Relaxed structures: amorphous SiO2/HfO2 with an oxide layer of 75% Ac and 25% Ti

Each slab has the added oxide between SiO2 below and HfO2 above. Learned potentials melted, quenched and relaxed it. DFT then relaxed only its middle, for up to 12 steps.

A slab (Ac6Hf24O109Si24Ti2), relaxed in r2SCAN:
165
Lattice="10.5 0 0 0 10.5 0 0 0 30" pbc="T T F"
O 8.393 4.509 5.501
O 8.244 7.063 5.491
O 7.973 9.884 5.575
O 0.347 5.81 5.712
O 7.394 2.097 5.843
O 5.726 4.216 5.976
O 3.001 4.612 6.005
Si 9.213 5.822 6.027
O 9.852 1.128 6.179
Si 7.237 3.66 6.279
Si 8.273 8.459 6.332
Si 8.248 0.815 6.351
O 0.649 3.451 6.423
Si 1.443 4.853 6.515
O 4.195 2.248 6.612
Si 4.308 3.884 6.699
O 9.821 8.393 6.769
Si 0.405 1.994 7.059
O 1.873 1.411 7.31
O 1.326 9.439 7.579
Si 3.43 1.327 7.7
O 9.158 5.789 7.654
O 7.431 8.527 7.748
O 3.8 10.243 7.804
O 7.784 0.582 7.905
O 7.485 3.846 7.892
O 1.698 5.361 8.046
Si 0.031 8.687 8.172
O 4.382 4.26 8.303
O 3.086 7.684 8.366
Si 2.68 9.255 8.427
O 10.147 2.132 8.455
Si 8.338 4.94 8.75
Si 7.905 9.722 8.786
Si 1.965 6.646 8.985
O 0.535 7.417 9.042
O 9.495 9.501 9.116
O 3.798 1.893 9.172
Si 4.401 3.334 9.657
O 9.303 4.118 9.749
Si 9.542 2.509 9.906
O 7.854 6.041 9.905
O 2.216 9.471 9.99
O 8.076 1.839 10.236
O 7.139 9.616 10.189
O 5.882 3.278 10.325
O 2.325 6.245 10.465
O 3.386 3.914 10.756
O 0.027 2.317 11.13
Si 6.788 2.199 11.183
O 5.67 0.974 11.317
Si 8.634 6.407 11.292
O 10.261 6.578 11.312
Si 1.957 9.447 11.595
Si 1.307 6.447 11.698
O 8.094 7.846 11.803
Si 7.242 9.232 11.774
O 3.333 10.105 12.116
O 0.653 10.101 12.187
Si 4.858 0.017 12.332
Si 3.06 4.199 12.307
O 1.886 7.863 12.318
O 5.678 9.078 12.319
O 1.59 5.051 12.508
O 7.34 2.581 12.645
O 8.44 5.415 12.575
O 2.63 2.739 12.914
O 7.948 10.167 12.874
O 4.148 5.071 13.06
Ac 10.324 2.977 13.27
O 4.796 0.819 13.742
Ac 9.919 9.117 13.964
Si 8.637 5.904 14.151
Ti 3.103 1.713 14.392
O 10.168 6.418 14.413
Ac 3.945 6.965 14.4
O 7.624 7.125 14.492
O 2.344 0.039 14.799
Ac 6.958 1.439 14.765
O 8.42 4.447 14.888
O 9.588 1.107 14.957
O 1.455 2.593 15.274
O 1.505 8.182 15.422
O 4.059 2.7 15.483
O 2.455 5.474 15.577
O 6.231 9.659 15.913
O 5.613 6.505 16.103
Ti 7.091 8.089 16.107
Si 2.26 9.508 16.061
Hf 0.784 6.455 16.441
O 8.741 8.595 16.434
O 3.701 8.964 16.536
Hf 2.647 3.717 16.633
Hf 0.129 1.363 16.712
O 6.767 2.928 16.759
Hf 8.224 4.339 16.895
O 9.425 5.984 16.987
O 1.361 10.282 17.154
O 9.675 3.17 17.443
O 4.25 1.092 17.788
O 1.558 2.379 17.813
O 1.381 4.949 17.774
Hf 5.129 9.787 17.863
O 9.354 0.588 18.007
O 4.272 4.151 17.994
O 6.416 8.029 18.042
Hf 5.381 6.215 18.055
O 0.971 7.615 18.101
O 7.21 5.344 18.36
Hf 5.654 2.387 18.468
O 6.588 0.516 18.732
O 3.545 6.598 18.673
Ac 9.108 7.844 18.916
Hf 0.311 3.807 19.108
O 3.837 9.306 19.355
O 7.433 2.89 19.535
Hf 2.283 7.932 19.603
Ac 2.479 0.982 19.693
Hf 8.48 1.028 19.67
O 9.547 5.27 19.841
Hf 3.399 4.816 19.938
O 2.053 3.418 19.993
O 10.308 2.107 20.203
O 4.752 2.546 20.227
O 5.352 5.536 20.153
Hf 7.576 4.769 20.335
O 1.035 9.376 20.307
O 8.723 9.695 20.352
O 1.857 6.223 20.648
O 7.24 6.568 21.38
O 9.498 7.663 21.578
O 8.793 3.724 21.752
O 3.748 4.147 21.877
O 3.765 0.768 22.037
O 6.379 0.766 21.986
O 9.086 0.87 22.014
O 6.276 4.213 21.995
O 3.815 7.617 22.001
Hf 10.173 9.677 21.951
O 0.994 4.24 22.22
Hf 0.324 6.236 22.202
Hf 5.255 2.494 22.372
Hf 5.361 6.027 22.402
O 1.065 0.581 22.544
Hf 10.423 2.438 22.479
O 1.087 8.185 22.75
Hf 5.162 9.707 22.715
Hf 7.936 7.449 23.074
O 5.961 7.975 23.204
Hf 7.848 4.14 23.398
O 9.24 5.873 23.41
Hf 2.541 4.243 23.522
O 8.675 9.348 23.513
Hf 7.715 0.827 23.551
Hf 2.641 0.963 23.683
Hf 2.781 7.59 23.659
O 3.888 2.564 23.913
O 6.609 2.579 23.881
O 6.81 5.814 23.9
O 3.966 5.855 23.921
O 9.084 2.497 24.032
O 1.512 5.998 23.963
O 1.411 2.573 24.085
O 3.342 9.544 24.108
O 6.099 10.384 24.29

A slab (Ac6Hf24O109Si24Ti2), relaxed in r2SCAN:
165
Lattice="10.5 0 0 0 10.5 0 0 0 29" pbc="T T F"
O 4.413 2.258 5.03
O 3.94 5.146 5.081
O 2.058 3.404 5.219
O 4.41 7.723 5.335
O 5.436 10.142 5.422
O 2.868 0.084 5.491
O 1.858 6.798 5.49
O 9.622 7.086 5.539
Si 3.628 3.621 5.564
O 0.536 1.276 5.728
O 7.02 7.79 5.696
Si 4.308 0.776 5.779
Si 3.434 6.524 5.816
O 0.703 9.109 5.909
Si 5.616 8.594 5.986
Si 0.883 2.815 6.149
O 10.113 3.799 6.06
O 7.891 5.193 6.169
Si 0.564 7.515 6.167
Si 1.424 10.497 6.228
Si 8.194 6.815 6.29
Si 8.693 3.921 6.833
O 8.135 2.381 6.881
O 3.928 3.719 7.153
O 4.317 1.161 7.371
O 3.536 6.479 7.426
O 5.439 8.671 7.602
O 1.507 2.741 7.665
O 1.609 0.13 7.85
O 0.491 7.145 7.763
O 6.822 0.281 7.899
O 8.406 7.182 7.87
Si 4.563 2.6 8.108
Si 7.302 1.797 8.165
O 6.127 2.892 8.206
O 8.848 4.271 8.394
Si 1.221 1.483 8.652
Si 9.74 7.282 8.809
Si 6.03 9.64 8.753
Si 3.554 6.227 8.986
O 10.141 1.368 9.113
O 2.672 4.949 9.427
O 5.089 6.023 9.498
O 4.023 2.733 9.625
O 7.805 1.86 9.707
O 2.855 7.476 9.704
O 10.003 8.608 9.724
O 4.836 10.242 9.73
O 7.061 8.924 9.77
Si 8.871 4.785 9.897
O 9.78 6.091 9.897
O 2.109 0.404 10.043
O 1.45 2.662 10.069
Si 2.73 3.573 10.236
Si 9.316 1.99 10.38
O 7.388 5.113 10.415
O 9.5 3.587 10.743
Si 3.472 10.384 10.699
Si 6.017 5.844 10.809
Si 2.52 7.602 11.289
Si 10.198 8.497 11.378
Si 7.197 8.565 11.376
O 6.24 7.243 11.58
O 0.944 7.431 11.6
O 3.143 9.054 11.606
Ac 6.055 1.723 11.704
O 9.271 1.341 11.815
O 2.926 3.841 11.843
O 5.326 4.773 11.834
O 8.679 8.003 11.787
O 3.84 0.961 11.851
O 3.299 6.444 12.106
O 0.109 9.704 12.328
O 6.832 9.837 12.264
Ac 1.292 1.276 12.544
Si 3.87 5.003 12.582
O 6.528 1.721 13.848
O 3.966 4.824 14.132
Ac 8.381 0.029 14.324
O 1.823 10.394 14.431
O 9.669 8.294 14.685
O 10.405 1.76 14.89
Ti 0.9 8.81 14.955
O 1.846 7.386 15.203
O 2.879 2.551 15.285
O 9.929 4.867 15.381
Ac 1.94 4.996 15.551
Ac 8.232 6.64 15.789
Ac 5.438 2.312 15.861
Hf 1.738 1.193 16.035
Hf 9.253 3.031 16.072
O 7.885 1.525 16.155
O 7.449 4.248 16.262
O 7.467 9.045 16.435
O 3.598 0.121 16.587
O 0.563 9.762 16.57
O 0.759 3.169 17.027
O 6.165 6.206 17.881
O 1.687 5.75 18.016
O 5.593 0.804 18.084
O 5.517 3.405 18.081
O 9.067 5.867 18.119
Hf 7.147 9.921 18.136
O 1.897 0.942 18.172
O 8.963 3.234 18.15
Hf 7.146 4.457 18.311
Ti 3.828 10.118 18.271
O 9.087 0.252 18.386
Hf 0.142 4.491 18.5
Hf 0.496 9.91 18.548
O 5.189 8.847 18.565
O 2.428 8.829 18.761
O 0.071 8.172 19.402
O 7.553 8.329 19.385
Hf 5.675 7.129 19.515
Hf 1.971 7.007 19.563
Hf 8.925 1.804 19.742
Hf 5.459 2.104 19.693
Hf 8.978 7.023 19.788
Hf 2.116 2.046 19.858
O 0.364 3.096 19.887
O 3.688 3.141 19.899
O 7.267 3.09 19.936
O 3.822 6.382 20.012
O 3.773 0.555 20.072
O 7.255 0.579 20.173
O 0.277 5.778 20.213
O 7.269 5.803 20.186
O 0.322 0.56 20.251
O 2.03 1.737 21.838
O 5.532 1.734 21.835
O 9.032 1.734 21.835
O 2.031 6.987 21.845
O 5.53 6.985 21.84
O 9.036 6.984 21.843
O 2.033 4.461 22.038
O 5.532 4.461 22.036
O 9.035 4.459 22.035
O 2.034 9.71 22.035
O 5.534 9.709 22.032
O 9.037 9.708 22.035
Hf 0.285 0.324 22.322
Hf 3.784 0.324 22.32
Hf 7.286 0.322 22.32
Hf 0.283 5.575 22.329
Hf 3.783 5.575 22.328
Hf 7.284 5.573 22.326
Hf 2.032 2.987 23.424
Hf 5.533 2.985 23.421
Hf 9.034 2.985 23.422
Hf 2.033 8.24 23.428
Hf 5.534 8.238 23.424
Hf 9.036 8.237 23.426
O 0.28 1.692 23.794
O 3.785 1.693 23.791
O 7.283 1.693 23.789
O 7.283 4.133 23.849
O 0.281 6.942 23.803
O 3.789 6.944 23.8
O 7.281 6.945 23.795
O 3.783 9.386 23.848
O 7.285 9.386 23.847
O 0.283 4.133 23.851
O 3.782 4.133 23.851
O 0.286 9.384 23.851

A slab (Ac6Hf24O109Si24Ti2), relaxed in r2SCAN:
165
Lattice="10.5 0 0 0 10.5 0 0 0 30" pbc="T T F"
O 0.461 9.756 5.316
O 0.655 1.933 5.421
O 9.621 7.134 5.511
O 3.019 0.403 5.748
O 9.746 4.379 5.815
Si 1.363 0.512 5.925
Si 9.87 8.713 6.009
O 8.379 9.39 5.999
Si 10.28 2.947 6.406
O 5.738 10.232 6.428
Si 9.252 5.818 6.459
Si 4.124 10.233 6.806
O 8.962 2.128 6.944
O 7.651 5.815 6.864
O 4.944 6.432 6.942
O 3.642 8.702 6.867
Si 7.14 9.61 7.056
O 2.16 6.698 7.405
O 1.25 0.537 7.542
O 0.056 8.493 7.462
Si 3.674 7.267 7.577
O 0.745 3.134 7.721
Si 6.43 6.566 7.657
O 6.796 8.162 7.72
O 10.139 5.967 7.815
Si 0.728 7.141 8.058
O 7.773 0.113 8.17
O 4.055 0.388 8.299
Si 8.644 1.46 8.396
Si 0.999 1.764 8.578
O 10.067 1.303 9.223
O 6.143 5.999 9.178
O 3.961 7.389 9.172
O 7.806 2.501 9.302
O 2.206 1.904 9.608
Si 3.636 1.101 9.677
O 0.935 7.243 9.671
O 4.731 2.223 10.037
Si 5.166 6.883 10.136
O 5.864 8.19 10.746
O 3.445 0.014 10.831
Si 8.057 3.13 10.797
O 9.382 3.962 11.012
O 6.574 3.797 11.146
Si 1.473 7.055 11.176
Si 5.21 2.974 11.386
O 4.687 6.031 11.39
O 2.094 5.548 11.515
O 2.687 8.081 11.454
O 8.18 1.848 11.845
O 6.93 10.12 11.898
O 3.936 3.726 12.067
Si 3.086 9.517 12.051
Si 6 8.854 12.203
Si 3.569 5.32 12.3
O 0.322 7.336 12.265
O 5.575 1.802 12.472
Si 7.05 1.038 12.639
Ac 0.475 3.481 12.746
O 4.535 9.332 12.826
O 1.874 10.06 12.944
O 6.679 7.887 13.269
O 3.473 5.716 13.818
Si 0.104 7.092 13.861
O 2.003 1.835 14.149
O 9.104 3.252 14.087
O 10.433 5.492 14.091
O 7.106 0.861 14.218
O 9.222 7.893 14.273
O 7.697 5.785 14.387
Si 1.664 0.261 14.467
Si 7.661 7.383 14.452
Ac 4.544 1.304 14.878
O 1.203 7.627 14.904
O 0.185 0.048 15.109
Ti 8.968 4.727 15.217
O 2.858 10.12 15.354
Ac 8.767 1.538 15.833
O 7.158 8.016 15.834
Ac 3.342 6.905 15.991
O 7.506 3.766 16.102
O 10.46 3.311 16.215
O 5.558 0.018 16.625
O 5.176 2.899 16.668
O 9.137 5.872 16.794
Ac 10.448 8.642 16.831
Si 6.177 4.135 16.939
O 5.267 5.5 16.883
O 2.049 5.18 17.293
Hf 6.505 9.05 17.405
O 8.425 10.094 17.443
Hf 1.242 3.249 17.622
O 2.039 1.369 17.896
O 4.864 7.919 17.919
O 2.105 7.868 18.395
O 6.825 4.565 18.457
Ac 4.714 1.357 18.627
Hf 8.749 5.738 18.729
O 0.037 4.526 18.784
O 7.194 2.043 18.904
O 10.233 2.029 18.914
Hf 5.395 6.201 18.913
O 7.242 7.244 18.868
O 3.288 3.368 18.98
O 10.179 7.164 18.968
O 0.006 9.978 19.008
Hf 1.518 5.996 19.117
Hf 8.603 0.633 19.325
O 6.597 9.938 19.315
O 3.322 10.197 19.491
Ti 1.522 0.55 19.554
O 3.501 6.045 19.664
Hf 3.136 8.371 20.219
O 8.633 4.506 20.412
Hf 6.945 3.327 20.476
Hf 10.376 3.323 20.547
O 5.529 4.877 20.583
Hf 7.078 8.459 20.605
Hf 10.37 8.535 20.57
Hf 3.607 4.077 20.716
O 1.568 4.546 20.745
O 5.157 7.692 20.752
O 8.688 9.76 20.79
O 1.432 1.838 20.91
O 5.114 2.321 20.939
O 1.548 9.635 20.901
O 8.639 1.988 21.028
O 1.515 7.184 20.959
O 8.652 7.226 21.048
O 3.365 3.172 22.645
O 6.867 3.173 22.645
O 10.368 3.17 22.648
O 3.369 8.422 22.643
O 6.871 8.423 22.642
O 10.371 8.423 22.641
O 3.368 0.645 22.838
O 6.87 0.647 22.839
O 10.368 0.644 22.841
O 3.369 5.895 22.84
O 6.866 5.895 22.84
O 10.365 5.895 22.842
Hf 1.617 1.759 23.129
Hf 5.119 1.759 23.127
Hf 8.62 1.76 23.13
Hf 1.617 7.009 23.125
Hf 5.118 7.01 23.126
Hf 8.616 7.009 23.128
Hf 3.367 4.422 24.23
Hf 6.865 4.423 24.23
Hf 10.366 4.423 24.231
Hf 3.368 9.673 24.227
Hf 6.869 9.674 24.227
Hf 10.368 9.67 24.229
O 1.618 3.127 24.602
O 5.117 3.126 24.6
O 8.619 3.128 24.602
O 1.617 8.377 24.596
O 5.12 8.379 24.597
O 8.618 8.378 24.598
O 1.618 0.318 24.655
O 5.117 0.319 24.652
O 8.617 0.319 24.657
O 1.617 5.568 24.653
O 5.117 5.569 24.654
O 8.614 5.569 24.656

A slab (Ac6Hf24O109Si24Ti2), relaxed in r2SCAN:
165
Lattice="10.5 0 0 0 10.5 0 0 0 30" pbc="T T F"
O 3.448 8.718 5.331
O 0.634 7.739 5.486
O 6.03 9.548 5.461
O 8.596 8.468 5.82
O 4.009 0.845 5.928
Si 4.506 9.771 6.043
O 7.993 0.663 6.093
Si 2.166 7.961 6.057
O 9.42 3.087 6.211
Si 7.485 9.611 6.234
O 9.349 5.873 6.303
O 2.666 6.396 6.283
O 3.148 3.468 6.395
Si 9.773 7.464 6.376
O 10.472 0.589 6.477
Si 9.185 1.55 6.771
Si 3.411 1.947 6.99
Si 9.834 4.478 7.016
Si 2.521 4.906 6.991
O 0.948 4.583 7.165
O 1.863 9.152 7.172
Si 1.078 0.036 7.533
O 2.069 1.305 7.648
O 4.611 9.432 7.64
O 7.209 9.273 7.797
O 10.144 7.732 7.952
O 4.399 2.02 8.288
O 3.348 5.159 8.349
O 8.902 1.745 8.371
O 9.188 4.302 8.505
Si 5.838 8.989 8.595
O 0.243 10.16 8.873
O 5.655 7.423 8.983
Si 10.345 8.606 9.32
Si 9.235 2.968 9.395
Si 4.947 1.151 9.614
O 5.386 4.129 9.698
O 5.474 10.099 9.727
Si 3.894 4.764 9.795
O 0.231 2.772 9.978
O 6.277 1.849 10.156
O 1.243 8.148 10.187
O 9.125 8.256 10.263
O 8.148 3.429 10.517
O 2.727 3.889 10.505
Si 5.559 6.901 10.573
O 3.76 1.275 10.748
Si 6.503 3.372 10.651
O 4.14 6.088 10.695
O 6.864 6.106 10.947
Si 1.199 3.579 11.032
O 0.429 4.838 11.585
Ac 9.016 6.328 11.748
Si 1.514 8.732 11.66
O 1.751 10.326 11.691
O 5.303 8.059 11.752
Si 2.676 1.113 11.898
O 1.588 2.321 12.072
O 6.161 3.592 12.177
O 2.748 8.126 12.526
O 0.092 8.533 12.453
Si 4.304 8.069 13.011
O 3.321 1.136 13.422
Si 9.812 9.25 13.703
O 9.157 0.224 13.81
Ac 4.583 3.523 13.75
O 4.415 6.661 13.909
O 2.209 4.106 13.965
O 8.74 8.055 14.027
O 4.666 9.267 14.082
O 7.703 5.546 14.196
O 10.176 4.63 14.405
O 5.747 1.452 14.691
O 0.571 9.481 14.698
Ac 1.13 1.533 14.791
Si 1.222 5.052 14.76
O 1.427 6.641 14.83
Ti 4.325 0.354 15.056
Si 8.704 4.722 15.14
Si 4.544 6.49 15.524
Ti 7.86 7.268 15.494
Ac 7.844 0.834 15.759
O 8.429 3.301 15.836
Hf 1.764 8.364 15.83
O 2.71 10.202 15.812
O 3.353 2.272 15.926
O 4.303 4.926 15.919
O 6.048 6.869 15.991
O 1.383 4.467 16.353
O 8.883 5.899 16.37
O 3.627 7.524 16.385
O 7.682 8.767 16.42
O 10.374 1.184 16.936
O 5.253 0.331 16.978
Hf 3.094 3.752 17.134
O 0.398 8.236 17.187
Ac 5.523 8.357 17.954
Ac 10.193 4.604 18.152
O 1.655 2.906 18.59
O 3.594 5.386 18.55
Hf 5.634 1.223 18.715
O 7.079 10.263 18.716
Hf 0.484 1.117 18.768
O 4.198 2.84 18.814
O 1.75 9.913 18.843
O 6.74 3.029 18.873
O 6.429 6.213 18.927
O 1.085 6.442 19.071
Hf 0.312 8.331 19.119
Hf 5.322 4.572 19.362
O 9.57 2.396 19.459
O 8.925 7.829 19.654
O 9.839 10.185 19.738
O 4.453 0.287 19.918
O 3.801 7.987 19.897
O 8.961 4.887 20.168
Hf 2.679 6.299 20.271
Hf 2.662 3.062 20.436
Hf 7.724 6.443 20.441
Hf 7.989 9.818 20.396
Hf 8.031 3.034 20.463
Hf 2.889 9.735 20.462
O 1.756 1.223 20.831
O 7.052 1.182 20.884
O 1.459 4.552 20.895
O 4.019 4.624 20.873
O 1.45 8.179 20.936
O 6.752 8.25 20.938
O 6.626 4.614 20.985
O 2.697 2.92 22.569
O 7.947 2.909 22.57
O 2.7 6.408 22.564
O 7.949 6.412 22.567
O 2.699 9.911 22.568
O 7.95 9.906 22.569
O 0.17 2.914 22.76
O 5.422 2.909 22.762
O 0.173 6.412 22.757
O 5.424 6.409 22.76
O 0.175 9.914 22.762
O 5.423 9.908 22.76
Hf 1.29 4.663 23.05
Hf 1.29 8.16 23.048
Hf 1.288 1.165 23.052
Hf 6.538 1.159 23.053
Hf 6.539 4.66 23.052
Hf 6.542 8.158 23.053
Hf 3.954 6.408 24.148
Hf 3.953 2.911 24.151
Hf 9.204 2.911 24.153
Hf 9.207 6.409 24.15
Hf 3.955 9.908 24.15
Hf 9.205 9.909 24.151
O 2.661 1.166 24.522
O 7.91 1.16 24.523
O 2.662 4.666 24.526
O 7.913 4.663 24.523
O 2.663 8.16 24.52
O 7.914 8.161 24.526
O 5.101 1.157 24.575
O 10.351 1.162 24.578
O 5.104 4.659 24.576
O 10.354 4.661 24.576
O 5.103 8.158 24.576
O 10.355 8.159 24.572

A slab (Ac6Hf24O109Si24Ti2), relaxed in r2SCAN:
165
Lattice="10.5 0 0 0 10.5 0 0 0 30" pbc="T T F"
O 6.463 9.793 5.442
O 0.962 0.732 5.495
O 8.982 10.395 5.502
O 3.79 0.089 5.723
O 9.45 2.54 5.743
O 8.366 7.775 5.679
O 7.145 3.904 5.822
Si 7.912 9.303 6.021
Si 9.97 1.032 6.103
O 9.337 5.275 6.052
O 4.889 5.607 6.126
O 4.597 8.189 6.17
Si 5.062 9.721 6.28
Si 2.286 0.317 6.359
O 4.737 3.018 6.366
Si 8.681 3.822 6.39
Si 5.747 4.28 6.557
Si 9.066 6.73 6.734
Si 4.341 6.861 7.031
O 0.046 7.358 7.064
O 1.889 9.407 7.071
O 2.49 1.681 7.233
O 2.732 6.909 7.376
Si 3.699 2.698 7.555
Si 1.471 7.931 7.628
O 9.979 0.842 7.719
O 7.829 9.237 7.654
O 5.452 10.163 7.819
O 8.748 3.639 8.01
O 8.011 6.479 7.994
O 3.157 4.156 8.096
O 6.177 4.528 8.108
O 5.326 6.929 8.34
O 0.675 4.201 8.734
Si 6.609 5.971 8.715
Si 6.807 9.943 8.709
O 4.516 2.015 8.774
O 7.681 0.753 9.146
Si 9.322 0.825 9.239
O 1.611 8.177 9.229
Si 9.725 3.77 9.292
Si 2.165 4.163 9.369
O 2.848 0.036 9.696
Si 3.481 1.5 9.952
O 9.73 2.259 9.95
O 2.264 2.588 10.009
O 6.353 9.188 10.055
O 9.815 10.099 10.18
O 6.727 5.902 10.279
Si 2.437 9.069 10.3
O 9.406 4.818 10.496
O 2.351 5.081 10.619
O 3.873 8.487 10.83
O 9.761 7.511 10.93
Si 5.377 8.85 11.298
O 4.147 1.562 11.419
Si 10.227 9.033 11.403
O 1.379 9.186 11.509
Si 9.518 6.052 11.63
Si 6.584 6.159 11.849
O 6.082 7.677 12.149
Ac 1.325 3.692 12.337
O 8.074 6.029 12.423
O 5.404 10.021 12.439
O 5.447 5.21 12.455
Si 4.906 1.045 12.75
O 0.113 5.652 12.711
O 9.686 9.32 12.864
O 6.082 2.037 13.229
O 3.188 4.382 13.733
Si 4.585 5.218 13.832
O 4.005 1.054 14.1
O 4.312 6.755 14.301
O 0.967 2.786 14.602
Ti 5.295 2.568 14.894
O 5.493 4.41 14.912
Ac 9.956 8.429 15.142
Ac 6.181 8.82 15.104
O 8.172 10.026 15.32
O 2.774 8.53 15.519
O 7.833 7.061 15.593
Hf 2.166 3.958 15.701
Ac 9.032 1.72 15.773
Si 3.524 7.123 15.762
O 8.527 4.144 16.045
O 6.482 2.106 16.07
O 3.712 2.776 16.128
O 2.538 5.895 16.063
Ac 2.695 0.362 16.224
Ti 8.362 5.712 16.734
O 4.853 7.189 16.736
O 4.994 10.177 16.738
O 0.173 10.412 16.704
O 10.106 6.594 16.813
O 0.977 3.78 17.238
O 6.96 5.581 18.141
Ac 5.422 3.185 18.15
O 3.754 1.282 18.499
O 9.149 1.72 18.455
O 1.221 8.614 18.54
O 4.129 5.188 18.618
O 9.194 8.536 18.594
O 1.181 1.451 18.695
O 9.484 5.043 18.718
Hf 0.006 6.952 18.718
O 3.878 8.473 18.724
Hf 5.077 10.174 18.704
Hf 5.289 6.883 18.787
Hf 0.031 10.266 18.79
Hf 0.092 3.219 18.869
O 6.472 8.692 18.878
O 6.489 0.984 19.223
O 1.608 6.51 19.912
O 6.927 3.449 20.037
O 1.602 3.477 20.134
Hf 7.976 5.117 20.105
Hf 2.654 1.501 20.167
Hf 8.019 1.718 20.18
Hf 2.975 4.986 20.228
Hf 7.968 8.415 20.175
Hf 2.568 8.475 20.172
O 6.769 6.721 20.391
O 1.444 10.228 20.415
O 9.047 10.323 20.506
O 4.052 3.206 20.622
O 9.352 6.872 20.57
O 4.033 10.279 20.629
O 9.384 3.285 20.659
O 4.077 6.806 20.658
O 2.897 1.544 22.292
O 8.15 1.55 22.278
O 2.897 5.034 22.299
O 8.15 5.046 22.278
O 2.9 8.532 22.291
O 8.152 8.544 22.275
O 0.175 1.546 22.488
O 5.42 1.546 22.476
O 0.175 5.044 22.491
O 5.422 5.044 22.481
O 0.178 8.547 22.483
O 5.424 8.542 22.472
Hf 4.303 3.294 22.778
Hf 9.559 3.296 22.77
Hf 4.305 6.792 22.777
Hf 9.561 6.796 22.766
Hf 4.307 10.292 22.769
Hf 9.562 10.296 22.767
Hf 1.642 1.542 23.879
Hf 6.891 1.547 23.861
Hf 1.64 5.041 23.883
Hf 6.894 5.047 23.863
Hf 1.642 8.541 23.877
Hf 6.893 8.546 23.858
O 8.181 3.3 24.235
O 8.182 6.8 24.23
O 2.934 10.287 24.24
O 8.181 10.297 24.228
O 0.49 3.293 24.307
O 2.933 3.287 24.256
O 5.742 3.296 24.297
O 0.49 6.796 24.303
O 2.933 6.791 24.251
O 5.742 6.799 24.297
O 0.491 10.294 24.304
O 5.742 10.296 24.291
